Relaxed structures from a DFT study of an adlayer of N(CH3)2 on Co/Si-terminated CoSi(100)

They can include metastable forms and reference structures, such as a clean host or a free molecule. Learned potentials proposed many of the starting structures, and made any amorphous part.

A slab (C6Co48H18N3Si48), relaxed in rev-vdW-DF2 with the first 48 atoms held:
123
Lattice="12.4992 0 0 -3.1248 9.3744 0 0 0 25" pbc="T T F"
Co 0 2.219 6
Co 6.25 2.219 6
Co 3.125 5.344 6
Co 9.374 5.344 6
Co 0 8.469 6
Co 6.25 8.469 6
Si 0.983 0 6.055
Si 7.232 0 6.055
Si 4.107 3.125 6.055
Si 10.357 3.125 6.055
Si 0.983 6.25 6.055
Si 7.232 6.25 6.055
Si 4.687 0.58 6.874
Si 10.937 0.58 6.874
Co 2.468 1.562 6.929
Co 8.718 1.562 6.929
Si 1.562 3.704 6.874
Si 7.812 3.704 6.874
Co -0.657 4.687 6.929
Co 5.593 4.687 6.929
Si -1.562 6.829 6.874
Si 4.687 6.829 6.874
Co 2.468 7.812 6.929
Co 8.718 7.812 6.929
Co 4.687 2.468 8.21
Co 10.937 2.468 8.21
Co 1.562 5.593 8.21
Co 7.812 5.593 8.21
Co -1.562 8.718 8.21
Co 4.687 8.718 8.21
Si 0.58 1.562 8.264
Si 6.829 1.562 8.264
Si 3.704 4.687 8.264
Si 9.954 4.687 8.264
Si 0.58 7.812 8.264
Si 6.829 7.812 8.264
Co 5.344 0 9.139
Co 11.594 0 9.139
Si 3.125 0.983 9.084
Si 9.374 0.983 9.084
Co 2.219 3.125 9.139
Co 8.469 3.125 9.139
Si 0 4.107 9.084
Si 6.25 4.107 9.084
Co -0.906 6.25 9.139
Co 5.344 6.25 9.139
Si 3.125 7.232 9.084
Si 9.374 7.232 9.084
Co 0.015 2.224 10.422
Co 6.264 2.216 10.426
Co 3.134 5.347 10.424
Co 9.393 5.339 10.415
Co 0.007 8.471 10.425
Co 6.261 8.461 10.415
Si 0.978 0.003 10.485
Si 4.117 3.117 10.487
Si 10.363 3.119 10.489
Si 7.232 6.237 10.5
Si 0.988 6.26 10.485
Si 4.1 9.363 10.492
Si 4.694 0.573 11.328
Si 10.942 0.561 11.296
Co 2.476 1.549 11.307
Co 8.731 1.52 11.302
Si 1.557 3.706 11.306
Si 7.826 3.679 11.298
Co -0.633 4.682 11.32
Co 5.635 4.651 11.347
Si -1.568 6.807 11.33
Si 4.708 6.811 11.302
Co 8.717 7.774 11.311
Co 2.477 7.799 11.358
Co 4.731 2.498 12.607
Co 10.991 2.474 12.602
Co 7.879 5.594 12.615
Co 1.598 5.652 12.617
Co -1.559 8.723 12.581
Co 4.709 8.712 12.593
Si 3.701 4.688 12.711
Si 9.993 4.648 12.764
Si 0.551 7.807 12.751
Si 0.621 1.546 12.881
Si 6.838 1.527 12.85
Si 6.832 7.775 12.853
Si 9.469 0.923 13.445
Co 2.209 3.104 13.409
Co 8.477 3.051 13.391
Co 8.455 9.313 13.394
Si 3.181 0.978 13.484
Si 0.1 4.081 13.503
Co -0.914 6.163 13.524
Co 5.311 6.187 13.462
Co 2.135 9.354 13.54
Si 6.375 4.028 13.582
Si 3.238 7.163 13.583
Si 9.414 7.177 13.569
N 5.666 4.888 15.073
N -2.128 6.659 15.105
N 2.645 8.044 15.095
H 3.836 3.813 15.22
H 0.814 7.009 15.331
H 9.545 4.712 15.377
H 7.464 5.929 15.424
H -1.388 8.632 15.402
H 4.557 8.927 15.368
C 4.574 4.312 15.867
C 1.588 7.49 15.945
C 6.629 5.511 15.995
C 10.016 5.516 15.964
C -1.768 7.787 15.99
C 3.687 8.625 15.964
H -1.57 5.113 16.432
H 4.066 5.107 16.439
H 6.408 0.137 16.483
H 1.134 8.297 16.543
H 4.969 3.559 16.575
H 6.136 6.327 16.551
H 2.003 6.729 16.634
H -2.659 8.118 16.556
H 7.013 4.768 16.721
H -1.001 7.467 16.71
H 4.008 7.888 16.724
H 9.322 5.833 16.762

A slab (C6Co48H18N3Si48), relaxed in rev-vdW-DF2 with the first 48 atoms held:
123
Lattice="12.4992 0 0 -3.1248 9.3744 0 0 0 25" pbc="T T F"
Co 0 2.219 6
Co 6.25 2.219 6
Co 3.125 5.344 6
Co 9.374 5.344 6
Co 0 8.469 6
Co 6.25 8.469 6
Si 0.983 0 6.055
Si 7.232 0 6.055
Si 4.107 3.125 6.055
Si 10.357 3.125 6.055
Si 0.983 6.25 6.055
Si 7.232 6.25 6.055
Si 4.687 0.58 6.874
Si 10.937 0.58 6.874
Co 2.468 1.562 6.929
Co 8.718 1.562 6.929
Si 1.562 3.704 6.874
Si 7.812 3.704 6.874
Co -0.657 4.687 6.929
Co 5.593 4.687 6.929
Si -1.562 6.829 6.874
Si 4.687 6.829 6.874
Co 2.468 7.812 6.929
Co 8.718 7.812 6.929
Co 4.687 2.468 8.21
Co 10.937 2.468 8.21
Co 1.562 5.593 8.21
Co 7.812 5.593 8.21
Co -1.562 8.718 8.21
Co 4.687 8.718 8.21
Si 0.58 1.562 8.264
Si 6.829 1.562 8.264
Si 3.704 4.687 8.264
Si 9.954 4.687 8.264
Si 0.58 7.812 8.264
Si 6.829 7.812 8.264
Co 5.344 0 9.139
Co 11.594 0 9.139
Si 3.125 0.983 9.084
Si 9.374 0.983 9.084
Co 2.219 3.125 9.139
Co 8.469 3.125 9.139
Si 0 4.107 9.084
Si 6.25 4.107 9.084
Co -0.906 6.25 9.139
Co 5.344 6.25 9.139
Si 3.125 7.232 9.084
Si 9.374 7.232 9.084
Co 0.013 2.218 10.409
Co 6.259 2.219 10.417
Co 3.139 5.344 10.427
Co 9.388 5.341 10.42
Co 0.013 8.466 10.43
Co 6.267 8.468 10.43
Si 4.101 3.128 10.49
Si 10.356 3.119 10.48
Si 0.983 6.247 10.487
Si 7.237 6.244 10.502
Si -2.135 9.364 10.485
Si 4.113 9.371 10.489
Si 4.685 0.558 11.294
Si 10.949 0.558 11.285
Co 2.483 1.54 11.339
Co 8.734 1.539 11.347
Si 1.57 3.696 11.308
Si 7.818 3.698 11.322
Co -0.644 4.675 11.313
Co 5.613 4.668 11.315
Si -1.557 6.807 11.345
Si 4.698 6.823 11.31
Co 2.486 7.777 11.309
Co 8.735 7.777 11.312
Co 4.701 2.474 12.585
Co 10.959 2.465 12.581
Co 1.583 5.609 12.61
Co 7.884 5.636 12.638
Co -1.524 8.733 12.596
Co 4.739 8.743 12.608
Si 0.585 1.568 12.739
Si 6.815 1.567 12.733
Si 9.967 4.626 12.75
Si 3.719 4.668 12.831
Si 0.587 7.774 12.852
Si 6.868 7.803 12.888
Co 5.325 6.201 13.428
Co 2.212 9.321 13.386
Co 8.491 9.338 13.383
Si 9.491 0.887 13.541
Co 2.177 3.106 13.489
Co 8.409 3.083 13.518
Si 0.07 4.052 13.498
Si 6.33 4.085 13.479
Co -0.924 6.115 13.529
Si 3.212 7.199 13.464
Si 3.213 0.905 13.582
Si 9.448 7.237 13.586
N 8.862 1.702 15.075
N 2.622 1.873 15.082
N -2.129 6.611 15.094
H 6.961 0.751 15.227
H 9.232 4.833 15.319
H 0.688 1.028 15.355
H 4.596 2.599 15.353
H -1.069 8.414 15.371
H 10.754 2.585 15.454
C 7.762 1.139 15.874
C 1.471 1.545 15.934
C 3.692 2.413 15.944
C 9.774 5.565 15.936
C 9.925 2.127 16.007
C -1.477 7.594 15.972
H 1.044 2.474 16.349
H 3.364 3.365 16.396
H 8.125 0.304 16.502
H 7.342 1.923 16.527
H 10.568 5.048 16.5
H -0.651 7.11 16.52
H 10.308 1.257 16.575
H 9.517 2.857 16.724
H 9.059 6.014 16.65
H -2.202 7.997 16.703
H 1.781 0.897 16.773
H 3.927 1.695 16.753

A slab (C8Co48H24N4Si48), relaxed in rev-vdW-DF2 with the first 48 atoms held:
132
Lattice="12.4992 0 0 -3.1248 9.3744 0 0 0 25" pbc="T T F"
Co 0 2.219 6
Co 6.25 2.219 6
Co 3.125 5.344 6
Co 9.374 5.344 6
Co 0 8.469 6
Co 6.25 8.469 6
Si 0.983 0 6.055
Si 7.232 0 6.055
Si 4.107 3.125 6.055
Si 10.357 3.125 6.055
Si 0.983 6.25 6.055
Si 7.232 6.25 6.055
Si 4.687 0.58 6.874
Si 10.937 0.58 6.874
Co 2.468 1.562 6.929
Co 8.718 1.562 6.929
Si 1.562 3.704 6.874
Si 7.812 3.704 6.874
Co -0.657 4.687 6.929
Co 5.593 4.687 6.929
Si -1.562 6.829 6.874
Si 4.687 6.829 6.874
Co 2.468 7.812 6.929
Co 8.718 7.812 6.929
Co 4.687 2.468 8.21
Co 10.937 2.468 8.21
Co 1.562 5.593 8.21
Co 7.812 5.593 8.21
Co -1.562 8.718 8.21
Co 4.687 8.718 8.21
Si 0.58 1.562 8.264
Si 6.829 1.562 8.264
Si 3.704 4.687 8.264
Si 9.954 4.687 8.264
Si 0.58 7.812 8.264
Si 6.829 7.812 8.264
Co 5.344 0 9.139
Co 11.594 0 9.139
Si 3.125 0.983 9.084
Si 9.374 0.983 9.084
Co 2.219 3.125 9.139
Co 8.469 3.125 9.139
Si 0 4.107 9.084
Si 6.25 4.107 9.084
Co -0.906 6.25 9.139
Co 5.344 6.25 9.139
Si 3.125 7.232 9.084
Si 9.374 7.232 9.084
Co 0.016 2.225 10.416
Co 6.265 2.215 10.426
Co 9.392 5.344 10.41
Co 3.138 5.352 10.426
Co 0.004 8.468 10.427
Co 6.26 8.46 10.412
Si 0.974 0.001 10.484
Si 4.116 3.118 10.486
Si 10.362 3.114 10.473
Si 7.235 6.233 10.495
Si 0.99 6.264 10.486
Si 4.104 9.361 10.506
Si 10.938 0.544 11.327
Si 4.69 0.569 11.325
Co 2.469 1.545 11.305
Co 8.723 1.517 11.307
Si 1.556 3.706 11.301
Si 7.83 3.678 11.292
Co -0.638 4.681 11.309
Co 5.633 4.652 11.346
Si -1.572 6.806 11.335
Si 4.711 6.819 11.315
Co 8.719 7.781 11.313
Co 2.492 7.801 11.368
Co 4.72 2.484 12.599
Co 10.964 2.46 12.558
Co 7.88 5.587 12.615
Co 1.6 5.651 12.611
Co -1.575 8.72 12.59
Co 4.743 8.74 12.632
Si 3.7 4.691 12.717
Si 0.541 7.805 12.746
Si 9.996 4.641 12.764
Si 6.84 7.761 12.78
Si 0.597 1.53 12.859
Si 6.833 1.53 12.865
Co 2.199 3.1 13.399
Co 8.479 3.056 13.387
Si 3.16 0.974 13.482
Si 0.089 4.066 13.477
Co -0.911 6.15 13.518
Co 5.321 6.18 13.475
Co 8.472 9.262 13.481
Co 2.11 9.35 13.545
Si 9.467 0.944 13.577
Si 6.364 4.009 13.555
Si 3.256 7.175 13.588
Si 9.415 7.161 13.611
N 10.473 0.442 15.1
N 5.673 4.81 15.08
N -2.103 6.603 15.128
N 2.586 8.026 15.088
H 3.798 3.805 15.189
H 11.276 2.392 15.289
H 0.815 6.883 15.298
H 9.585 4.649 15.372
H 6.377 7.965 15.418
H -1.355 8.568 15.446
H 4.363 9.126 15.386
H 7.497 5.781 15.485
C 11.035 1.527 15.92
C 4.571 4.223 15.852
C 1.565 7.39 15.923
C 6.68 5.298 16.032
C 10.056 5.445 15.97
C -1.719 7.71 16.025
C 3.557 8.68 15.979
C 6.92 8.732 15.988
H 11.959 1.185 16.417
H -1.524 5.04 16.427
H 4.942 3.404 16.497
H 4.109 4.998 16.489
H 1.074 8.154 16.546
H 7.798 8.263 16.463
H 6.177 0.103 16.552
H 7.089 4.461 16.633
H 2.027 6.632 16.587
H -2.591 8.028 16.627
H 10.307 1.838 16.694
H 6.221 6.026 16.722
H -0.937 7.373 16.72
H 3.986 7.95 16.693
H 9.364 5.743 16.78
H 6.262 9.121 16.788

A slab (C8Co48H24N4Si48), relaxed in rev-vdW-DF2 with the first 48 atoms held:
132
Lattice="12.4992 0 0 -3.1248 9.3744 0 0 0 25" pbc="T T F"
Co 0 2.219 6
Co 6.25 2.219 6
Co 3.125 5.344 6
Co 9.374 5.344 6
Co 0 8.469 6
Co 6.25 8.469 6
Si 0.983 0 6.055
Si 7.232 0 6.055
Si 4.107 3.125 6.055
Si 10.357 3.125 6.055
Si 0.983 6.25 6.055
Si 7.232 6.25 6.055
Si 4.687 0.58 6.874
Si 10.937 0.58 6.874
Co 2.468 1.562 6.929
Co 8.718 1.562 6.929
Si 1.562 3.704 6.874
Si 7.812 3.704 6.874
Co -0.657 4.687 6.929
Co 5.593 4.687 6.929
Si -1.562 6.829 6.874
Si 4.687 6.829 6.874
Co 2.468 7.812 6.929
Co 8.718 7.812 6.929
Co 4.687 2.468 8.21
Co 10.937 2.468 8.21
Co 1.562 5.593 8.21
Co 7.812 5.593 8.21
Co -1.562 8.718 8.21
Co 4.687 8.718 8.21
Si 0.58 1.562 8.264
Si 6.829 1.562 8.264
Si 3.704 4.687 8.264
Si 9.954 4.687 8.264
Si 0.58 7.812 8.264
Si 6.829 7.812 8.264
Co 5.344 0 9.139
Co 11.594 0 9.139
Si 3.125 0.983 9.084
Si 9.374 0.983 9.084
Co 2.219 3.125 9.139
Co 8.469 3.125 9.139
Si 0 4.107 9.084
Si 6.25 4.107 9.084
Co -0.906 6.25 9.139
Co 5.344 6.25 9.139
Si 3.125 7.232 9.084
Si 9.374 7.232 9.084
Co 0.016 2.218 10.422
Co 6.266 2.218 10.421
Co 3.137 5.34 10.43
Co 9.387 5.34 10.43
Co 0.013 8.471 10.412
Co 6.263 8.471 10.412
Si 4.112 3.122 10.496
Si 10.361 3.122 10.496
Si 0.986 6.239 10.484
Si 7.236 6.239 10.484
Si -2.143 9.37 10.482
Si 4.107 9.371 10.482
Si 4.697 0.575 11.317
Si 10.946 0.575 11.317
Co 2.496 1.552 11.318
Co 8.745 1.552 11.318
Si 1.569 3.681 11.344
Si 7.818 3.681 11.344
Co -0.645 4.651 11.313
Co 5.604 4.651 11.313
Si -1.561 6.803 11.289
Si 4.688 6.804 11.289
Co 2.48 7.786 11.335
Co 8.729 7.786 11.335
Co 4.74 2.513 12.637
Co 10.989 2.513 12.637
Co 1.59 5.599 12.591
Co 7.84 5.599 12.591
Co -1.545 8.71 12.578
Co 4.705 8.71 12.578
Si 0.596 1.514 12.741
Si 6.846 1.514 12.742
Si 0.578 7.814 12.745
Si 6.827 7.814 12.745
Si 3.711 4.655 12.876
Si 9.961 4.655 12.876
Co -0.911 6.21 13.386
Co 5.338 6.21 13.386
Si 3.214 0.929 13.495
Si 9.463 0.929 13.495
Co 2.199 2.984 13.532
Co 8.448 2.984 13.532
Co 2.194 9.338 13.488
Co 8.443 9.338 13.487
Si 0.06 4.114 13.58
Si 6.309 4.114 13.58
Si 3.2 7.135 13.555
Si 9.45 7.135 13.555
N 0.982 3.482 15.088
N 7.231 3.482 15.088
N 2.634 8.053 15.089
N 8.883 8.053 15.089
H -0.16 1.706 15.308
H 6.088 1.706 15.308
H 0.672 7.259 15.33
H 6.92 7.261 15.329
H 2.052 5.276 15.37
H 8.302 5.275 15.37
H -1.646 8.776 15.418
H 4.602 8.778 15.419
C 0.375 2.442 15.928
C 6.623 2.442 15.928
C 1.463 7.745 15.923
C 7.712 7.745 15.923
C 1.64 4.456 15.969
C 7.889 4.456 15.969
C -2.506 8.411 15.994
C 3.743 8.411 15.994
H 1.058 8.681 16.347
H 7.31 8.68 16.349
H 1.163 1.929 16.503
H 7.41 1.929 16.504
H 2.464 3.964 16.514
H 8.713 3.963 16.515
H -0.348 2.894 16.633
H 5.899 2.896 16.632
H -2.197 7.525 16.585
H 4.054 7.525 16.582
H 0.919 4.861 16.704
H 7.168 4.861 16.704
H -2.833 9.195 16.695
H 3.417 9.193 16.696
H 1.741 7.076 16.758
H 7.99 7.074 16.756

A slab (C8Co48H24N4Si48), relaxed in rev-vdW-DF2 with the first 48 atoms held:
132
Lattice="12.4992 0 0 -3.1248 9.3744 0 0 0 25" pbc="T T F"
Co 0 2.219 6
Co 6.25 2.219 6
Co 3.125 5.344 6
Co 9.374 5.344 6
Co 0 8.469 6
Co 6.25 8.469 6
Si 0.983 0 6.055
Si 7.232 0 6.055
Si 4.107 3.125 6.055
Si 10.357 3.125 6.055
Si 0.983 6.25 6.055
Si 7.232 6.25 6.055
Si 4.687 0.58 6.874
Si 10.937 0.58 6.874
Co 2.468 1.562 6.929
Co 8.718 1.562 6.929
Si 1.562 3.704 6.874
Si 7.812 3.704 6.874
Co -0.657 4.687 6.929
Co 5.593 4.687 6.929
Si -1.562 6.829 6.874
Si 4.687 6.829 6.874
Co 2.468 7.812 6.929
Co 8.718 7.812 6.929
Co 4.687 2.468 8.21
Co 10.937 2.468 8.21
Co 1.562 5.593 8.21
Co 7.812 5.593 8.21
Co -1.562 8.718 8.21
Co 4.687 8.718 8.21
Si 0.58 1.562 8.264
Si 6.829 1.562 8.264
Si 3.704 4.687 8.264
Si 9.954 4.687 8.264
Si 0.58 7.812 8.264
Si 6.829 7.812 8.264
Co 5.344 0 9.139
Co 11.594 0 9.139
Si 3.125 0.983 9.084
Si 9.374 0.983 9.084
Co 2.219 3.125 9.139
Co 8.469 3.125 9.139
Si 0 4.107 9.084
Si 6.25 4.107 9.084
Co -0.906 6.25 9.139
Co 5.344 6.25 9.139
Si 3.125 7.232 9.084
Si 9.374 7.232 9.084
Co 0.009 2.226 10.425
Co 6.259 2.226 10.425
Co 3.135 5.333 10.419
Co 9.385 5.333 10.419
Co 0.022 8.471 10.419
Co 6.272 8.471 10.419
Si 4.108 3.124 10.501
Si 10.357 3.124 10.502
Si 0.977 6.237 10.49
Si 7.226 6.237 10.49
Si -2.132 9.37 10.477
Si 4.117 9.37 10.477
Si 4.699 0.569 11.292
Si 10.949 0.569 11.292
Co 2.499 1.533 11.345
Co 8.749 1.533 11.345
Si 1.574 3.676 11.328
Si 7.824 3.676 11.328
Si -1.55 6.811 11.307
Si 4.7 6.811 11.307
Co 2.481 7.777 11.295
Co 8.731 7.777 11.295
Co -0.645 4.662 11.363
Co 5.605 4.662 11.363
Co 4.719 2.49 12.625
Co 10.969 2.49 12.626
Co 1.581 5.59 12.59
Co 7.831 5.59 12.59
Co -1.519 8.737 12.573
Co 4.731 8.738 12.573
Si 0.577 1.569 12.726
Si 6.827 1.569 12.726
Si 3.687 4.655 12.773
Si 9.937 4.655 12.773
Si 0.602 7.793 12.84
Si 6.851 7.793 12.84
Si 3.211 7.203 13.446
Si 9.46 7.202 13.446
Co 2.232 9.318 13.377
Co 8.481 9.318 13.377
Si 3.226 0.875 13.544
Si 9.476 0.875 13.544
Co 2.192 3.053 13.508
Co 8.441 3.053 13.508
Co -0.946 6.24 13.49
Co 5.303 6.239 13.49
Si 0.089 4.051 13.636
Si 6.339 4.051 13.636
N 2.567 1.57 15.116
N 8.816 1.572 15.115
N -0.46 5.08 15.116
N 5.788 5.078 15.116
H 0.587 0.776 15.162
H 6.837 0.773 15.161
H 1.549 5.725 15.336
H 7.795 5.728 15.338
H 3.808 4.384 15.435
H 10.058 4.391 15.438
H 4.533 2.185 15.604
H 10.78 2.191 15.604
C 1.415 1.026 15.845
C 7.664 1.028 15.845
C 0.642 5.608 15.942
C 6.888 5.607 15.943
C -1.608 4.84 15.996
C 4.639 4.836 15.995
C 3.632 1.809 16.104
C 9.879 1.815 16.104
H 1.693 0.102 16.387
H 7.944 0.105 16.39
H 4.294 5.796 16.417
H 10.549 5.801 16.419
H 0.363 6.595 16.353
H 6.606 6.592 16.356
H 3.885 0.865 16.625
H 10.134 0.872 16.627
H 1.055 1.774 16.575
H 7.302 1.776 16.572
H -1.325 4.174 16.832
H 4.923 4.171 16.831
H 0.854 4.919 16.782
H 7.101 4.917 16.783
H 3.293 2.538 16.858
H 9.539 2.545 16.855

A slab (C8Co48H24N4Si48), relaxed in rev-vdW-DF2 with the first 48 atoms held:
132
Lattice="12.4992 0 0 -3.1248 9.3744 0 0 0 25" pbc="T T F"
Co 0 2.219 6
Co 6.25 2.219 6
Co 3.125 5.344 6
Co 9.374 5.344 6
Co 0 8.469 6
Co 6.25 8.469 6
Si 0.983 0 6.055
Si 7.232 0 6.055
Si 4.107 3.125 6.055
Si 10.357 3.125 6.055
Si 0.983 6.25 6.055
Si 7.232 6.25 6.055
Si 4.687 0.58 6.874
Si 10.937 0.58 6.874
Co 2.468 1.562 6.929
Co 8.718 1.562 6.929
Si 1.562 3.704 6.874
Si 7.812 3.704 6.874
Co -0.657 4.687 6.929
Co 5.593 4.687 6.929
Si -1.562 6.829 6.874
Si 4.687 6.829 6.874
Co 2.468 7.812 6.929
Co 8.718 7.812 6.929
Co 4.687 2.468 8.21
Co 10.937 2.468 8.21
Co 1.562 5.593 8.21
Co 7.812 5.593 8.21
Co -1.562 8.718 8.21
Co 4.687 8.718 8.21
Si 0.58 1.562 8.264
Si 6.829 1.562 8.264
Si 3.704 4.687 8.264
Si 9.954 4.687 8.264
Si 0.58 7.812 8.264
Si 6.829 7.812 8.264
Co 5.344 0 9.139
Co 11.594 0 9.139
Si 3.125 0.983 9.084
Si 9.374 0.983 9.084
Co 2.219 3.125 9.139
Co 8.469 3.125 9.139
Si 0 4.107 9.084
Si 6.25 4.107 9.084
Co -0.906 6.25 9.139
Co 5.344 6.25 9.139
Si 3.125 7.232 9.084
Si 9.374 7.232 9.084
Co 0.007 2.216 10.425
Co 6.268 2.225 10.408
Co 3.138 5.337 10.418
Co 9.386 5.352 10.425
Co 0.02 8.474 10.431
Co 6.267 8.465 10.415
Si 0.99 0.004 10.487
Si 4.112 3.119 10.495
Si 10.35 3.128 10.48
Si 0.984 6.246 10.492
Si 7.234 6.24 10.482
Si 4.117 9.357 10.485
Si 4.709 0.577 11.283
Si 10.926 0.551 11.331
Co 8.726 1.536 11.302
Si 1.565 3.688 11.321
Si 7.813 3.678 11.34
Co -0.649 4.668 11.306
Co 5.597 4.672 11.323
Si -1.557 6.825 11.311
Si 4.696 6.801 11.341
Co 2.487 7.778 11.3
Co 8.728 7.798 11.322
Co 2.497 1.543 11.357
Co 4.762 2.496 12.618
Co 10.931 2.473 12.575
Co 1.609 5.613 12.607
Co 7.817 5.586 12.595
Co -1.516 8.75 12.603
Co 4.748 8.722 12.604
Si 0.552 1.557 12.741
Si 6.87 1.544 12.763
Si 3.712 4.636 12.762
Si 6.841 7.748 12.796
Si 9.963 4.653 12.851
Si 0.613 7.804 12.88
Co -0.924 6.202 13.417
Co 2.244 9.336 13.362
Si 3.275 0.897 13.519
Co 8.491 3.002 13.486
Co 2.135 3.076 13.532
Si 0.051 4.08 13.475
Co 5.303 6.15 13.545
Si 3.165 7.197 13.528
Si 9.46 7.181 13.476
Co 8.485 9.285 13.49
Si 9.438 0.899 13.621
Si 6.337 4.065 13.654
N 10.502 0.421 15.122
N 2.645 1.671 15.064
N 7.385 3.479 15.13
N 3.9 6.661 15.133
H 0.846 0.562 15.25
H 2.994 4.745 15.254
H 6.483 1.579 15.414
H 11.141 2.438 15.358
H 4.434 2.737 15.414
H 8.161 5.436 15.36
H 6.738 7.795 15.458
H 4.564 8.632 15.515
C 1.652 0.965 15.88
C 3.325 5.56 15.914
C 10.861 1.573 15.972
C 3.682 2.174 15.978
C 6.996 2.359 15.996
C 7.949 4.548 15.971
C 7.172 8.641 16.009
C 4.143 7.778 16.06
H 2.124 0.116 16.413
H 8.89 4.208 16.437
H 8.144 8.321 16.422
H 4.176 1.333 16.504
H 7.892 1.912 16.461
H 2.444 5.907 16.488
H 3.189 8.091 16.527
H 11.697 1.307 16.633
H 1.234 1.662 16.624
H 10.003 1.85 16.611
H 4.081 5.173 16.618
H 3.221 2.832 16.732
H 6.327 2.707 16.805
H 7.234 4.826 16.77
H 4.832 7.462 16.859
H 6.509 8.912 16.851

A slab (C10Co48H30N5Si48), relaxed in rev-vdW-DF2 with the first 48 atoms held:
141
Lattice="12.4992 0 0 -3.1248 9.3744 0 0 0 25" pbc="T T F"
Co 0 2.219 6
Co 6.25 2.219 6
Co 3.125 5.344 6
Co 9.374 5.344 6
Co 0 8.469 6
Co 6.25 8.469 6
Si 0.983 0 6.055
Si 7.232 0 6.055
Si 4.107 3.125 6.055
Si 10.357 3.125 6.055
Si 0.983 6.25 6.055
Si 7.232 6.25 6.055
Si 4.687 0.58 6.874
Si 10.937 0.58 6.874
Co 2.468 1.562 6.929
Co 8.718 1.562 6.929
Si 1.562 3.704 6.874
Si 7.812 3.704 6.874
Co -0.657 4.687 6.929
Co 5.593 4.687 6.929
Si -1.562 6.829 6.874
Si 4.687 6.829 6.874
Co 2.468 7.812 6.929
Co 8.718 7.812 6.929
Co 4.687 2.468 8.21
Co 10.937 2.468 8.21
Co 1.562 5.593 8.21
Co 7.812 5.593 8.21
Co -1.562 8.718 8.21
Co 4.687 8.718 8.21
Si 0.58 1.562 8.264
Si 6.829 1.562 8.264
Si 3.704 4.687 8.264
Si 9.954 4.687 8.264
Si 0.58 7.812 8.264
Si 6.829 7.812 8.264
Co 5.344 0 9.139
Co 11.594 0 9.139
Si 3.125 0.983 9.084
Si 9.374 0.983 9.084
Co 2.219 3.125 9.139
Co 8.469 3.125 9.139
Si 0 4.107 9.084
Si 6.25 4.107 9.084
Co -0.906 6.25 9.139
Co 5.344 6.25 9.139
Si 3.125 7.232 9.084
Si 9.374 7.232 9.084
Co 0.02 2.222 10.408
Co 6.265 2.214 10.428
Co 3.132 5.345 10.43
Co 9.389 5.343 10.406
Co 0.018 8.473 10.419
Co 6.256 8.468 10.425
Si 4.119 3.124 10.482
Si 10.36 3.113 10.493
Si 0.983 6.245 10.482
Si 7.227 6.241 10.495
Si -2.139 9.367 10.468
Si 4.108 9.36 10.502
Si 4.703 0.567 11.332
Si 10.94 0.554 11.294
Co 8.751 1.525 11.347
Co 2.492 1.551 11.309
Si 1.554 3.68 11.338
Si 7.834 3.691 11.299
Co -0.655 4.667 11.315
Co 5.622 4.657 11.349
Si -1.566 6.799 11.325
Si 4.703 6.812 11.321
Co 8.717 7.775 11.299
Co 2.477 7.785 11.353
Co 4.721 2.514 12.608
Co 11.007 2.467 12.602
Co 1.552 5.593 12.598
Co 7.869 5.617 12.602
Co -1.547 8.717 12.558
Co 4.701 8.722 12.62
Si 0.613 1.515 12.745
Si 6.824 1.544 12.748
Si 3.668 4.66 12.741
Si 9.981 4.66 12.771
Si 0.565 7.797 12.75
Si 6.82 7.78 12.874
Co 8.482 3.086 13.431
Co 8.451 9.317 13.385
Si 3.217 0.931 13.485
Co 2.219 3.005 13.512
Co -0.911 6.167 13.506
Co 5.281 6.173 13.474
Si 9.428 7.19 13.545
Co 2.202 9.329 13.516
Si 9.453 0.908 13.577
Si 0.051 4.04 13.619
Si 6.401 4.052 13.572
Si 3.169 7.118 13.568
N 8.878 1.885 15.083
N 1.039 3.384 15.121
N 5.739 4.877 15.094
N -2.135 6.726 15.107
N 2.615 7.944 15.136
H 0.213 1.431 15.335
H 3.997 3.694 15.294
H 0.605 7.289 15.271
H 6.88 1.206 15.364
H 10.816 2.656 15.386
H 9.511 4.811 15.38
H 7.497 6.001 15.375
H -1.417 8.704 15.376
H 1.887 5.281 15.464
H 4.652 8.339 15.599
C 7.707 1.656 15.932
C 0.713 2.205 15.938
C 4.728 4.225 15.923
C 1.391 7.72 15.909
C 9.981 2.267 15.975
C 1.466 4.449 16.037
C 6.696 5.555 15.975
C 9.992 5.603 15.972
C -1.816 7.875 15.973
C 3.714 8.077 16.105
H 1.645 1.778 16.348
H 7.364 2.623 16.338
H 1.036 8.679 16.322
H 4.209 4.977 16.538
H -1.605 5.19 16.453
H 6.184 6.358 16.534
H -2.732 8.216 16.494
H 10.322 1.391 16.562
H 5.196 3.485 16.603
H 0.605 4.812 16.631
H 3.855 7.117 16.639
H 9.644 3.041 16.683
H 2.224 4.064 16.737
H 7.134 4.848 16.707
H -1.08 7.581 16.738
H 7.971 1.005 16.782
H 0.057 2.486 16.782
H 9.297 5.932 16.767
H 1.575 7.029 16.753
H 3.462 8.841 16.855
